Relaxed structures: R-3m KLuS2(10-14) on Fd-3m Si(110)

2 cells of KLuS2(10-14) on 3 of Si(110), with [1-210] along [1-10]; the film is strained by −2.2% and −4.8% in the plane and +1.5% along its normal. The learned potential PET-MAD placed the film on the substrate, for up to three pairs of terminations. DFT then relaxed up to 6 Å on each side of the interface, with the rest of the substrate held and the rest of the film rigid, and the same atoms of each slab alone.

The interface (6 H, 14 K, 14 Lu, 28 S and 72 Si atoms), relaxed in r2SCAN+rVV10:
134
Lattice="3.8403 0 0 0 16.293 0 0 0 57.6" pbc="T T F"
H 0.008 2.223 7.242
H 1.932 4.58 7.242
H 0.008 7.654 7.242
H 1.932 10.011 7.242
H 0.008 13.085 7.242
H 1.932 15.443 7.242
Si 1.927 0.02 8.458
Si 0.008 1.355 8.459
Si 1.927 5.451 8.458
Si 0.008 6.786 8.459
Si 1.927 10.882 8.458
Si 0.008 12.217 8.459
Si 0.006 2.723 10.358
Si 1.927 4.077 10.357
Si 0.006 8.154 10.358
Si 1.927 9.508 10.357
Si 0.006 13.585 10.358
Si 1.927 14.939 10.357
Si 1.922 0.004 12.272
Si 0.004 1.359 12.271
Si 1.922 5.435 12.272
Si 0.004 6.79 12.271
Si 1.922 10.866 12.272
Si 0.004 12.221 12.271
Si 0 2.716 14.185
Si 1.92 4.073 14.185
Si 0 8.146 14.185
Si 1.92 9.504 14.185
Si 0 13.578 14.185
Si 1.92 14.935 14.185
Si 1.92 0 16.106
Si 0 1.358 16.106
Si 1.92 5.431 16.106
Si 0 6.789 16.106
Si 1.92 10.862 16.106
Si 0 12.22 16.106
Si 0 2.716 18.026
Si 1.92 4.073 18.026
Si 0 8.146 18.026
Si 1.92 9.504 18.026
Si 0 13.578 18.026
Si 1.92 14.935 18.026
Si 1.92 0 19.946
Si 0 1.358 19.946
Si 1.92 5.431 19.946
Si 0 6.789 19.946
Si 1.92 10.862 19.946
Si 0 12.22 19.946
Si 0 2.716 21.866
Si 1.92 4.073 21.866
Si 0 8.146 21.866
Si 1.92 9.504 21.866
Si 0 13.578 21.866
Si 1.92 14.935 21.866
Si 1.92 0 23.786
Si 0 1.358 23.786
Si 1.92 5.431 23.786
Si 0 6.789 23.786
Si 1.92 10.862 23.786
Si 0 12.22 23.786
Si 3.823 2.737 25.672
Si 1.912 4.084 25.721
Si 0.002 8.135 25.724
Si 1.916 9.503 25.696
Si 1.919 14.927 25.711
Si 0.002 13.56 25.752
Si 1.832 0.042 27.575
Si 3.787 1.393 27.568
Si 0.05 6.766 27.644
Si 1.921 10.863 27.631
Si 1.974 5.398 27.688
Si 3.809 12.222 27.734
Si 2.165 9.065 29.057
Si 2.095 3.921 29.538
Si 3.48 13.781 29.51
Si 0.129 2.571 29.555
Si 1.599 15.169 29.577
Si 0.253 7.94 29.707
S 2.459 4.916 31.548
S 3.075 12.933 31.617
K 0.858 10.477 31.763
Lu 0.614 6.631 32.316
Lu 1.081 14.737 32.364
K 1.021 2.406 32.571
S 2.987 0.112 32.864
S 2.578 8.327 32.855
S 0.782 6.083 34.972
S 0.95 14.223 35.036
K 2.806 11.902 35.252
Lu 2.721 7.902 35.437
Lu 2.853 16.023 35.448
K 2.766 3.833 35.508
S 0.911 1.544 35.718
S 0.82 9.672 35.727
S 2.786 7.727 38.139
S 2.786 15.873 38.139
Lu 0.865 1.398 38.37
K 0.866 5.47 38.369
Lu 0.865 9.545 38.37
K 0.866 13.617 38.369
S 2.785 3.215 38.604
S 2.785 11.361 38.604
S 0.866 1.299 41.068
S 0.866 9.445 41.068
Lu 2.785 3.116 41.299
K 2.787 7.188 41.298
Lu 2.785 11.263 41.299
K 2.787 15.335 41.298
S 0.865 4.933 41.533
S 0.865 13.079 41.533
S 2.786 3.017 43.996
S 2.786 11.163 43.996
K 0.866 0.76 44.227
Lu 0.865 4.834 44.227
K 0.866 8.906 44.227
Lu 0.865 12.981 44.227
S 2.785 6.651 44.461
S 2.785 14.797 44.461
S 0.867 4.75 46.944
S 0.867 12.896 46.944
K 2.788 2.518 47.207
Lu 2.785 6.528 47.159
K 2.788 10.665 47.207
Lu 2.785 14.674 47.159
S 0.865 0.23 47.268
S 0.865 8.377 47.268
Lu 0.865 0.272 49.851
S 2.788 6.564 49.86
Lu 0.865 8.418 49.851
S 2.788 14.711 49.86
S 2.786 1.933 50.336
S 2.786 10.079 50.336
K 0.87 4.276 50.394
K 0.87 12.422 50.394

The strained slab of R-3m KLuS2(10-14) alone (14 K, 14 Lu and 28 S atoms), relaxed in r2SCAN+rVV10:
56
Lattice="3.8403 0 0 0 16.293 0 0 0 32" pbc="T T F"
K 0.85 1.994 6.886
K 0.85 10.14 6.881
S 2.77 4.349 6.95
S 2.77 12.495 6.95
S 2.77 7.846 7.447
S 2.77 15.992 7.447
Lu 0.85 6.011 7.455
Lu 0.85 14.157 7.455
S 0.85 6.029 10.022
S 0.85 14.175 10.023
K 2.77 3.727 10.103
K 2.77 11.873 10.104
Lu 2.77 7.866 10.155
Lu 2.77 16.012 10.155
S 0.849 1.484 10.369
S 0.85 9.631 10.369
S 2.77 7.737 12.848
S 2.77 15.884 12.848
Lu 0.848 1.409 13.079
K 0.85 5.48 13.078
Lu 0.848 9.555 13.079
K 0.85 13.627 13.078
S 2.768 3.225 13.313
S 2.768 11.371 13.313
S 0.85 1.309 15.776
S 0.85 9.456 15.776
Lu 2.768 3.127 16.007
K 2.77 7.198 16.007
Lu 2.768 11.273 16.007
K 2.77 15.345 16.007
S 0.848 4.943 16.241
S 0.848 13.09 16.241
S 2.77 3.027 18.705
S 2.77 11.174 18.705
K 0.85 0.77 18.935
Lu 0.848 4.845 18.936
K 0.85 8.916 18.935
Lu 0.848 12.991 18.936
S 2.768 6.661 19.17
S 2.768 14.808 19.17
S 0.85 4.76 21.653
S 0.85 12.906 21.653
K 2.772 2.529 21.915
Lu 2.768 6.538 21.868
K 2.772 10.675 21.915
Lu 2.768 14.685 21.868
S 0.849 0.241 21.977
S 0.849 8.387 21.977
Lu 0.848 0.282 24.56
S 2.772 6.575 24.569
Lu 0.848 8.429 24.56
S 2.772 14.721 24.569
S 2.769 1.943 25.044
S 2.769 10.09 25.044
K 0.853 4.286 25.103
K 0.853 12.432 25.103
